Relaxed structures from a DFT study of S at the asymmetric 70° grain boundary (10 -6 -4 1)/(8 -6 -2 -9) in hcp Ru

They can include metastable forms and reference structures, such as a clean host or a free molecule. Learned potentials proposed many of the starting structures, and made any amorphous part.

A form of the boundary (236 Ru and 8 S atoms), relaxed in r2SCAN:
244
Lattice="9.7382 0 -0.0082 4.1066 10.3436 -0.0058 2.5356 -3.9505 33.196" pbc="T T T"
Ru 10.286 10.174 0.014
Ru 3.917 8.478 0.247
Ru 6.541 8.139 0.289
Ru 9.918 6.446 0.512
Ru 2.802 6.109 0.555
Ru 8.799 4.072 0.821
Ru 6.178 4.411 0.782
Ru 2.435 2.377 1.047
Ru 5.053 2.048 1.09
Ru 8.428 0.351 1.304
Ru 1.308 0.01 1.362
Ru 8.783 8.663 1.597
Ru 11.415 8.318 1.654
Ru 7.668 6.274 1.909
Ru 5.04 6.625 1.874
Ru 3.922 4.25 2.15
Ru 11.047 4.593 2.123
Ru 9.935 2.209 2.422
Ru 7.307 2.56 2.391
Ru 6.186 0.188 2.683
Ru 3.562 0.528 2.659
Ru 3.926 8.833 2.945
Ru 6.532 8.498 2.984
Ru 9.916 6.787 3.195
Ru 12.532 6.469 3.263
Ru 8.796 4.418 3.487
Ru 6.167 4.747 3.472
Ru 5.053 2.407 3.769
Ru 2.442 2.731 3.767
Ru 8.462 0.665 4.006
Ru 1.327 0.346 4.055
Ru 8.8 8.992 4.231
Ru 11.364 8.674 4.277
Ru 7.652 6.634 4.5
Ru 5.047 6.949 4.524
Ru 11.039 4.927 4.817
Ru 3.913 4.635 4.867
Ru 9.953 2.585 5.1
Ru 7.325 2.88 5.07
Ru 6.185 0.579 5.262
Ru 3.566 0.905 5.313
Ru 6.592 8.851 5.635
Ru 13.675 9.202 5.581
Ru 12.421 6.838 5.92
Ru 9.781 7.067 5.887
Ru 8.848 4.704 6.121
Ru 6.211 5.087 6.13
Ru 5.076 2.823 6.438
Ru 2.42 3.156 6.488
Ru 8.436 0.984 6.668
Ru 1.286 0.694 6.758
S 6.458 7.107 6.984
S 6.63 -0.277 7.245
Ru 3.886 5.123 7.391
S 3.439 0.518 7.555
Ru 9.84 2.878 7.705
Ru 11.003 5.289 7.715
S 13.312 8.232 7.691
Ru 10.828 7.93 7.933
Ru 7.217 2.623 8.147
Ru 8.177 7.516 8.309
Ru 8.323 4.907 8.522
Ru 4.605 2.157 8.759
Ru 5.065 -0.458 8.85
Ru 5.299 7.158 8.912
Ru 5.737 4.541 8.995
Ru 2.42 -0.82 9.224
Ru 1.956 1.813 9.167
Ru 3.074 4.129 9.544
Ru 12.478 6.672 9.49
Ru 9.046 1.442 9.639
Ru 9.481 -1.169 9.825
Ru 9.88 6.412 9.976
Ru 10.232 3.798 10.062
Ru 6.503 1.118 10.285
Ru 10.994 8.79 10.417
Ru 7.22 6.066 10.544
Ru 7.617 3.438 10.591
Ru 8.366 8.407 10.843
Ru 3.862 0.694 10.859
Ru 4.62 5.684 11.076
Ru 4.995 3.081 11.156
Ru 10.996 0.338 11.312
Ru 5.72 8.082 11.356
Ru 11.744 5.317 11.62
Ru 12.101 2.706 11.694
Ru 8.372 -0.036 11.902
Ru 12.869 7.699 11.929
Ru 9.491 2.33 12.175
Ru 9.115 4.963 12.158
Ru 5.732 -0.39 12.443
Ru 10.238 7.332 12.452
Ru 6.87 1.963 12.737
Ru 6.501 4.591 12.699
Ru 3.115 -0.769 12.967
Ru 7.614 6.949 13.002
Ru 3.866 4.215 13.235
Ru 4.243 1.599 13.286
Ru 10.242 -1.137 13.494
Ru 4.999 6.59 13.539
Ru 11.354 1.23 13.798
Ru 10.978 3.847 13.77
Ru 7.627 -1.505 14.03
Ru 12.103 6.223 14.076
Ru 8.744 0.866 14.346
Ru 8.366 3.473 14.288
Ru 9.483 5.855 14.614
Ru 9.108 8.467 14.569
Ru 5.742 3.113 14.841
Ru 6.12 0.495 14.882
Ru 6.863 5.486 15.149
Ru 6.485 8.1 15.102
Ru 3.496 0.119 15.417
Ru 3.119 2.743 15.374
Ru 13.604 7.729 15.635
Ru 4.243 5.119 15.679
Ru 10.616 -0.242 15.947
Ru 10.238 2.374 15.906
Ru 11.358 4.748 16.218
Ru 10.982 7.36 16.171
Ru 7.617 2.009 16.445
Ru 7.993 -0.607 16.489
Ru 8.36 6.993 16.708
Ru 8.736 4.376 16.752
Ru 5.371 -0.974 17.027
Ru 4.995 1.638 16.979
Ru 5.737 6.627 17.25
Ru 6.115 4.012 17.291
Ru 12.109 1.267 17.518
Ru 2.748 -1.343 17.563
Ru 13.233 3.642 17.824
Ru 12.857 6.266 17.781
Ru 9.489 0.899 18.049
Ru 9.867 -1.715 18.096
Ru 10.232 5.89 18.316
Ru 10.611 3.273 18.356
Ru 7.244 -2.082 18.629
Ru 6.87 0.531 18.583
Ru 7.986 2.913 18.909
Ru 7.609 5.519 18.851
Ru 4.25 0.163 19.121
Ru 8.726 7.89 19.167
Ru 5.375 2.539 19.428
Ru 4.998 5.156 19.4
Ru 11.353 -0.204 19.658
Ru 6.111 7.522 19.704
Ru 12.109 4.787 19.912
Ru 12.487 2.17 19.962
Ru 8.739 -0.564 20.196
Ru 13.237 7.154 20.23
Ru 9.851 1.795 20.498
Ru 9.483 4.423 20.46
Ru 6.115 -0.947 20.746
Ru 10.621 6.776 20.754
Ru 7.237 1.422 21.039
Ru 6.862 4.056 21.022
Ru 3.484 -1.314 21.268
Ru 7.98 6.421 21.296
Ru 4.251 3.679 21.504
Ru 4.609 1.069 21.577
Ru 10.633 -1.697 21.841
Ru 5.356 6.048 21.886
Ru 11.357 3.305 22.041
Ru 11.733 0.702 22.121
Ru 12.491 5.691 22.338
Ru 7.987 -2.022 22.355
Ru 8.735 2.948 22.606
Ru 9.133 0.319 22.654
Ru 5.359 -2.404 22.78
Ru 9.85 5.267 22.913
Ru 6.121 2.587 23.135
Ru 6.473 -0.026 23.221
Ru 6.872 7.554 23.372
Ru 7.306 4.944 23.558
Ru 3.875 -0.286 23.707
Ru 13.278 2.257 23.653
Ru 14.397 4.572 24.03
Ru 13.932 7.206 23.973
Ru 10.616 1.845 24.202
Ru 11.053 -0.773 24.285
Ru 11.287 6.843 24.347
Ru 11.747 4.228 24.438
Ru 8.029 1.479 24.675
Ru 8.176 -1.131 24.888
Ru 9.135 3.763 25.05
Ru 5.525 -1.544 25.265
S 3.041 -1.847 25.506
Ru 5.349 1.097 25.482
Ru 6.513 3.507 25.493
S 12.913 5.867 25.642
Ru 12.466 1.263 25.806
S 9.723 6.663 25.952
S 9.894 -0.721 26.213
Ru 15.066 5.692 26.439
Ru 7.916 5.402 26.529
Ru 13.933 3.229 26.71
Ru 11.277 3.563 26.759
Ru 10.142 1.299 27.067
Ru 7.505 1.681 27.076
Ru 6.572 -0.681 27.311
Ru 3.931 -0.453 27.277
Ru 2.677 -2.816 27.616
Ru 9.76 -2.466 27.562
Ru 12.786 5.481 27.884
Ru 10.168 5.806 27.935
Ru 9.027 3.506 28.128
Ru 6.4 3.801 28.098
Ru 12.44 1.75 28.33
Ru 5.314 1.458 28.38
Ru 11.306 -0.563 28.673
Ru 8.701 -0.249 28.697
Ru 4.989 -2.289 28.92
Ru 7.553 -2.607 28.966
Ru 15.026 6.039 29.142
Ru 7.891 5.72 29.191
Ru 13.91 3.655 29.43
Ru 11.299 3.978 29.428
Ru 10.186 1.638 29.725
Ru 7.556 1.968 29.71
Ru 3.82 -0.083 29.935
Ru 6.437 -0.401 30.003
Ru 9.821 -2.112 30.213
Ru 12.427 -2.447 30.252
Ru 12.79 5.857 30.539
Ru 10.166 6.198 30.515
Ru 9.046 3.826 30.806
Ru 6.418 4.176 30.776
Ru 12.431 2.136 31.047
Ru 5.305 1.792 31.075
Ru 11.313 -0.24 31.323
Ru 8.685 0.111 31.288
Ru 4.938 -1.932 31.543
Ru 7.57 -2.277 31.6
Ru 15.045 6.375 31.835
Ru 7.924 6.035 31.894
Ru 11.299 4.337 32.107
Ru 13.917 4.009 32.15
Ru 10.175 1.975 32.415
Ru 7.554 2.314 32.376
Ru 13.55 0.277 32.642
Ru 6.434 -0.061 32.685
Ru 9.812 -1.754 32.908
Ru 12.436 -2.093 32.95
Ru 6.067 -3.789 33.184

The guest in the perfect crystal (144 Ru and 1 S atoms), relaxed in r2SCAN:
145
Lattice="13.1043 0 0 -6.1207 12.337 0 0.8628 6.8929 12.0208" pbc="T T T"
Ru 0.631 2.294 0.099
Ru -2.375 8.346 0.081
Ru 0.498 6.004 0.221
Ru -2.506 12.194 0.209
Ru 4.821 4.32 0.442
Ru 1.745 10.479 0.44
Ru 7.733 1.924 0.557
Ru 4.656 8.061 0.56
Ru 5.776 12.678 0.742
Ru 9.006 6.375 0.778
S 7.436 11.309 0.761
Ru -1.182 4.005 0.892
Ru -4.02 10.006 0.962
Ru 3.156 2.305 1.115
Ru 0.094 8.455 1.114
Ru 2.999 6.057 1.226
Ru -0.046 12.24 1.229
Ru 7.324 4.376 1.448
Ru 4.205 10.524 1.462
Ru 10.206 2.028 1.587
Ru 7.192 8.089 1.57
Ru -1.584 6.435 1.786
Ru 1.334 4.067 1.897
Ru -1.69 10.216 1.912
Ru -4.515 12.747 1.866
Ru 5.657 2.36 2.117
Ru 2.59 8.509 2.121
Ru 5.515 6.125 2.226
Ru 2.449 12.307 2.231
Ru 9.836 4.441 2.454
Ru 12.758 2.068 2.576
Ru 9.727 8.183 2.587
Ru 6.717 10.487 2.613
Ru 0.917 6.502 2.787
Ru -2.125 12.688 2.79
Ru 3.849 4.12 2.895
Ru 0.803 10.285 2.902
Ru 8.154 2.419 3.124
Ru 5.101 8.566 3.129
Ru 8.036 6.185 3.235
Ru 4.946 12.368 3.249
Ru -0.754 4.494 3.454
Ru -3.779 10.648 3.505
Ru 2.187 2.147 3.613
Ru -0.879 8.263 3.57
Ru 3.423 6.559 3.788
Ru 0.381 12.741 3.792
Ru 6.358 4.176 3.897
Ru 3.29 10.343 3.907
Ru 10.675 2.476 4.118
Ru 7.613 8.627 4.133
Ru 10.55 6.241 4.245
Ru 7.484 12.429 4.261
Ru 1.754 4.559 4.454
Ru -1.292 10.724 4.461
Ru 1.621 8.327 4.565
Ru -1.428 14.501 4.569
Ru 5.94 6.621 4.791
Ru 2.874 12.798 4.792
Ru 8.866 4.233 4.903
Ru 5.781 10.404 4.963
Ru 10.129 8.695 5.133
Ru 7.072 14.874 5.12
Ru -0.056 6.313 5.233
Ru -3.106 12.486 5.242
Ru 4.269 4.611 5.452
Ru 1.21 10.785 5.454
Ru 4.129 8.384 5.566
Ru 1.074 14.559 5.567
Ru 8.454 6.675 5.798
Ru 5.389 12.853 5.789
Ru 11.378 4.293 5.901
Ru 8.322 10.464 5.912
Ru -0.467 8.768 6.123
Ru -3.522 14.935 6.136
Ru 2.453 6.373 6.219
Ru -0.598 12.545 6.232
Ru 6.779 4.668 6.454
Ru 3.711 10.844 6.461
Ru 6.648 8.445 6.572
Ru 3.583 14.617 6.564
Ru 10.964 6.748 6.799
Ru 7.907 12.917 6.793
Ru 0.779 4.36 6.902
Ru -2.277 10.529 6.895
Ru 2.042 8.833 7.112
Ru -1.018 14.994 7.124
Ru 4.982 6.432 7.224
Ru 1.907 12.607 7.233
Ru 9.284 4.731 7.457
Ru 6.234 10.902 7.464
Ru 9.154 8.507 7.568
Ru 6.086 14.677 7.55
Ru 0.365 6.812 7.777
Ru -2.692 12.982 7.79
Ru 0.233 10.603 7.888
Ru -2.824 16.759 7.9
Ru 4.562 8.892 8.117
Ru 1.488 15.054 8.121
Ru 7.477 6.492 8.236
Ru 4.418 12.664 8.236
Ru 5.67 17.126 8.448
Ru 8.744 10.959 8.457
Ru 11.663 8.579 8.561
Ru 8.6 14.739 8.571
Ru 2.911 6.874 8.714
Ru -0.181 13.042 8.787
Ru 2.749 10.656 8.895
Ru -0.314 16.817 8.9
Ru 7.068 8.948 9.125
Ru 3.99 15.109 9.117
Ru 9.98 6.552 9.233
Ru 6.934 12.711 9.235
Ru -1.861 11.03 9.448
Ru -4.916 17.183 9.431
Ru 1.067 8.664 9.546
Ru -1.991 14.799 9.573
Ru 5.399 6.932 9.782
Ru 2.327 13.097 9.792
Ru 5.266 10.718 9.898
Ru 2.18 16.87 9.896
Ru 9.568 9.01 10.124
Ru 6.493 15.12 10.071
Ru 12.468 6.627 10.19
Ru 9.439 12.783 10.24
Ru -2.385 17.243 10.441
Ru 0.65 11.092 10.453
Ru 3.598 8.722 10.556
Ru 0.535 14.855 10.564
Ru 7.886 6.989 10.791
Ru 4.835 13.151 10.793
Ru 7.771 10.77 10.904
Ru 4.67 16.925 10.893
Ru 1.985 6.841 11.033
Ru 12.069 9.077 11.118
Ru 9.032 15.21 11.115
Ru -1.149 12.829 11.236
Ru 3.172 11.15 11.462
Ru 0.116 17.305 11.46
Ru 6.095 8.764 11.572
Ru 3.025 14.913 11.573
Ru 10.395 7.06 11.788
Ru 7.352 13.204 11.793
Ru 7.02 16.831 11.812
Ru 10.273 10.834 11.905

The guest in the perfect crystal (144 Ru and 1 S atoms), relaxed in r2SCAN:
145
Lattice="13.1043 0 0 -6.1207 12.337 0 0.8628 6.8929 12.0208" pbc="T T T"
Ru 0.619 2.331 0.136
Ru -2.43 8.38 0.1
Ru 0.495 6.025 0.226
Ru 4.819 4.335 0.445
Ru 1.756 10.474 0.445
Ru -2.327 12.434 0.4
Ru 7.75 1.931 0.561
Ru 4.68 8.092 0.561
Ru 9 6.393 0.786
Ru 5.855 12.566 0.835
Ru -1.19 4.008 0.902
Ru 3.128 2.388 1.131
Ru 0.073 8.47 1.11
Ru 3.006 6.083 1.231
Ru -4.363 9.979 1.22
Ru 0.005 12.218 1.265
Ru 7.324 4.375 1.448
Ru 4.259 10.549 1.466
Ru 10.236 1.995 1.563
Ru 7.128 8.109 1.562
Ru -1.592 6.447 1.784
Ru -4.659 12.621 1.791
Ru 1.319 4.091 1.919
Ru -1.733 10.231 1.901
Ru 5.66 2.365 2.122
Ru 2.584 8.527 2.117
Ru 5.506 6.122 2.232
Ru 2.47 12.309 2.243
Ru 9.834 4.436 2.458
Ru 6.694 10.605 2.506
Ru 12.765 2.042 2.563
Ru 9.75 8.169 2.609
Ru 0.914 6.522 2.791
Ru 3.846 4.131 2.895
Ru 0.785 10.289 2.899
Ru -2.115 12.685 2.872
Ru 8.163 2.421 3.12
Ru 5.082 8.577 3.131
Ru 8.027 6.183 3.236
Ru 4.952 12.377 3.265
Ru -0.759 4.494 3.462
Ru -3.794 10.666 3.547
Ru 2.169 2.099 3.553
Ru -0.894 8.269 3.568
Ru 3.421 6.573 3.786
Ru 0.385 12.738 3.8
Ru 6.362 4.175 3.885
Ru 3.29 10.348 3.908
Ru 10.672 2.482 4.122
Ru 7.606 8.641 4.139
Ru 10.545 6.242 4.248
Ru 7.478 12.417 4.231
Ru 1.749 4.555 4.46
Ru -1.307 10.726 4.467
Ru 1.622 8.334 4.568
Ru -1.432 14.507 4.572
Ru 5.94 6.626 4.782
Ru 2.884 12.798 4.797
Ru 8.874 4.235 4.896
Ru 5.797 10.4 4.922
Ru 10.13 8.696 5.146
Ru 7.057 14.877 5.129
Ru -0.058 6.318 5.238
Ru -3.115 12.49 5.254
Ru 4.278 4.622 5.423
Ru 1.212 10.778 5.455
Ru 4.129 8.388 5.572
Ru 1.079 14.561 5.567
Ru 8.455 6.691 5.789
Ru 5.394 12.858 5.802
Ru 11.372 4.296 5.902
Ru 8.309 10.456 5.921
Ru -0.465 8.763 6.124
Ru -3.546 14.914 6.097
Ru 2.456 6.384 6.225
Ru -0.599 12.544 6.237
Ru 6.794 4.679 6.418
Ru 3.717 10.842 6.466
Ru 6.637 8.447 6.573
Ru 3.595 14.616 6.568
Ru 10.958 6.744 6.798
Ru 7.896 12.912 6.791
Ru 0.771 4.351 6.897
Ru -2.277 10.519 6.906
Ru 2.045 8.826 7.12
Ru -1.01 14.989 7.113
Ru 4.974 6.426 7.224
Ru 1.918 12.595 7.228
Ru 9.29 4.73 7.457
Ru 6.222 10.904 7.473
Ru 9.156 8.516 7.573
Ru 6.095 14.68 7.575
Ru -2.873 16.738 7.735
Ru 0.365 6.811 7.798
Ru -2.702 12.95 7.773
Ru 0.23 10.592 7.888
Ru 4.552 8.877 8.132
Ru 1.527 15.028 8.116
Ru 7.482 6.5 8.225
Ru 4.423 12.671 8.237
Ru 8.737 10.96 8.464
Ru 5.675 17.13 8.459
Ru 11.652 8.576 8.567
Ru 8.61 14.733 8.559
Ru 2.873 6.859 8.77
Ru -0.154 13.017 8.782
Ru -0.163 16.803 8.812
Ru 2.744 10.648 8.905
Ru 7.063 8.946 9.122
Ru 4.013 15.116 9.131
Ru 9.97 6.56 9.241
Ru 6.932 12.727 9.242
Ru -4.914 17.188 9.434
Ru 1.075 8.697 9.529
Ru -1.855 11.021 9.466
Ru -1.969 14.634 9.533
Ru 5.409 6.921 9.782
Ru 2.336 13.099 9.788
Ru 5.257 10.714 9.912
Ru 2.209 16.869 9.908
Ru 9.575 9.014 10.132
Ru 6.528 15.177 10.13
Ru -2.232 16.979 10.053
Ru 12.428 6.59 10.229
Ru 9.435 12.78 10.237
Ru 0.65 11.103 10.461
Ru 3.576 8.697 10.581
Ru 0.529 14.853 10.562
Ru 7.889 6.995 10.804
Ru 4.844 13.168 10.797
Ru 7.773 10.78 10.907
Ru 4.714 16.94 10.912
Ru 12.071 9.082 11.137
Ru 9.039 15.216 11.124
Ru 1.594 6.925 11.202
Ru -1.143 12.841 11.247
Ru 0.126 17.31 11.446
Ru 6.112 8.817 11.539
Ru 3.161 11.159 11.479
Ru 3.025 14.916 11.575
S -2.908 18.057 11.652
Ru 10.389 7.057 11.808
Ru 7.353 13.223 11.797
Ru 10.274 10.836 11.918
Ru 7.216 17.004 11.92

The guest in the perfect crystal (143 Ru and 1 S atoms), relaxed in r2SCAN:
144
Lattice="13.1043 0 0 -6.1207 12.337 0 0.8628 6.8929 12.0208" pbc="T T T"
Ru 0.631 2.235 0.109
Ru -2.429 8.405 0.11
Ru 0.496 6.016 0.218
Ru -2.568 12.185 0.222
Ru 4.814 4.313 0.446
Ru 1.75 10.483 0.449
Ru 7.738 1.921 0.562
Ru 4.679 8.093 0.56
Ru 8.996 6.391 0.777
Ru 5.937 12.557 0.777
Ru -1.184 3.996 0.88
Ru -4.242 10.167 0.891
Ru 3.138 2.299 1.114
Ru 0.073 8.47 1.108
Ru 3.007 6.072 1.221
Ru -0.055 12.241 1.222
Ru 7.32 4.376 1.444
Ru 4.263 10.545 1.449
Ru 10.247 1.984 1.547
Ru 7.19 8.151 1.555
Ru -1.588 6.431 1.797
Ru -4.666 12.63 1.793
Ru 1.319 4.058 1.892
Ru -1.735 10.233 1.897
Ru 5.649 2.356 2.114
Ru 2.592 8.526 2.117
Ru 5.513 6.137 2.228
Ru 2.456 12.302 2.223
Ru 9.829 4.437 2.446
Ru 6.773 10.606 2.447
Ru 12.757 2.038 2.531
Ru 9.704 8.211 2.558
Ru 0.914 6.516 2.778
Ru -2.145 12.681 2.782
Ru 3.848 4.119 2.89
Ru 0.78 10.286 2.895
Ru 8.186 2.416 3.121
Ru 5.101 8.586 3.115
Ru 8.024 6.198 3.224
Ru 4.964 12.373 3.225
Ru -0.772 4.513 3.431
Ru -3.82 10.662 3.448
Ru 2.158 2.105 3.556
Ru -0.893 8.276 3.562
Ru 3.413 6.553 3.792
Ru 0.366 12.74 3.78
Ru 6.352 4.177 3.896
Ru 3.295 10.346 3.891
Ru 10.648 2.484 4.103
Ru 7.611 8.647 4.117
Ru 10.529 6.262 4.231
Ru 7.471 12.433 4.223
Ru 1.767 4.605 4.423
Ru -1.307 10.725 4.451
Ru 1.619 8.335 4.566
Ru -1.428 14.496 4.562
Ru 5.939 6.633 4.785
Ru 2.87 12.799 4.784
Ru 8.858 4.248 4.896
Ru 5.804 10.402 4.894
Ru 10.124 8.707 5.119
Ru -0.065 6.312 5.226
Ru -3.108 12.475 5.223
S 7.406 14.688 5.417
Ru 4.263 4.612 5.456
Ru 1.207 10.781 5.456
Ru 4.127 8.393 5.564
Ru 1.07 14.562 5.566
Ru 8.444 6.693 5.787
Ru 5.338 12.829 5.787
Ru 11.355 4.321 5.907
Ru 8.32 10.459 5.901
Ru -0.469 8.767 6.12
Ru -3.478 14.934 6.144
Ru 2.459 6.383 6.237
Ru -0.598 12.544 6.235
Ru 6.775 4.675 6.456
Ru 3.734 10.86 6.451
Ru 6.64 8.454 6.567
Ru 3.584 14.626 6.557
Ru 10.959 6.754 6.791
Ru 7.922 12.878 6.825
Ru 0.774 4.36 6.892
Ru -2.272 10.525 6.9
Ru 2.04 8.829 7.125
Ru -1.009 14.998 7.134
Ru 4.965 6.438 7.236
Ru 1.909 12.607 7.239
Ru 9.285 4.737 7.46
Ru 6.228 10.906 7.459
Ru 9.152 8.512 7.569
Ru 6.088 14.684 7.561
Ru 0.367 6.81 7.79
Ru -2.685 12.974 7.796
Ru 0.235 10.587 7.9
Ru -2.82 16.76 7.909
Ru 4.549 8.885 8.128
Ru 1.494 15.058 8.122
Ru 7.478 6.498 8.237
Ru 4.415 12.667 8.242
Ru 5.68 17.125 8.444
Ru 8.745 10.953 8.468
Ru 11.667 8.568 8.562
Ru 8.603 14.749 8.586
Ru 2.88 6.872 8.794
Ru -0.178 13.038 8.796
Ru 2.745 10.65 8.902
Ru -0.314 16.818 8.905
Ru 7.062 8.947 9.13
Ru 4.004 15.118 9.129
Ru 9.989 6.557 9.241
Ru 6.933 12.721 9.251
Ru -1.853 11.021 9.464
Ru -4.917 17.194 9.461
Ru 1.071 8.636 9.572
Ru -1.985 14.799 9.575
Ru 5.389 6.932 9.789
Ru 2.331 13.103 9.795
Ru 5.254 10.71 9.908
Ru 2.199 16.875 9.901
Ru 9.574 9.007 10.13
Ru 6.513 15.178 10.131
Ru 12.499 6.616 10.234
Ru 9.442 12.784 10.241
Ru 0.656 11.085 10.461
Ru -2.407 17.259 10.474
Ru 3.577 8.698 10.581
Ru 0.522 14.863 10.573
Ru 7.898 6.993 10.798
Ru 4.84 13.165 10.798
Ru 7.765 10.768 10.909
Ru 4.705 16.939 10.906
Ru 12.081 9.069 11.132
Ru 9.027 15.236 11.129
Ru 1.908 6.677 11.241
Ru -1.151 12.849 11.244
Ru 3.161 11.147 11.466
Ru 0.106 17.313 11.464
Ru 6.092 8.754 11.573
Ru 3.029 14.924 11.579
Ru 10.414 7.044 11.79
Ru 7.353 13.221 11.803
Ru 10.275 10.832 11.907
Ru 7.216 17.001 11.907
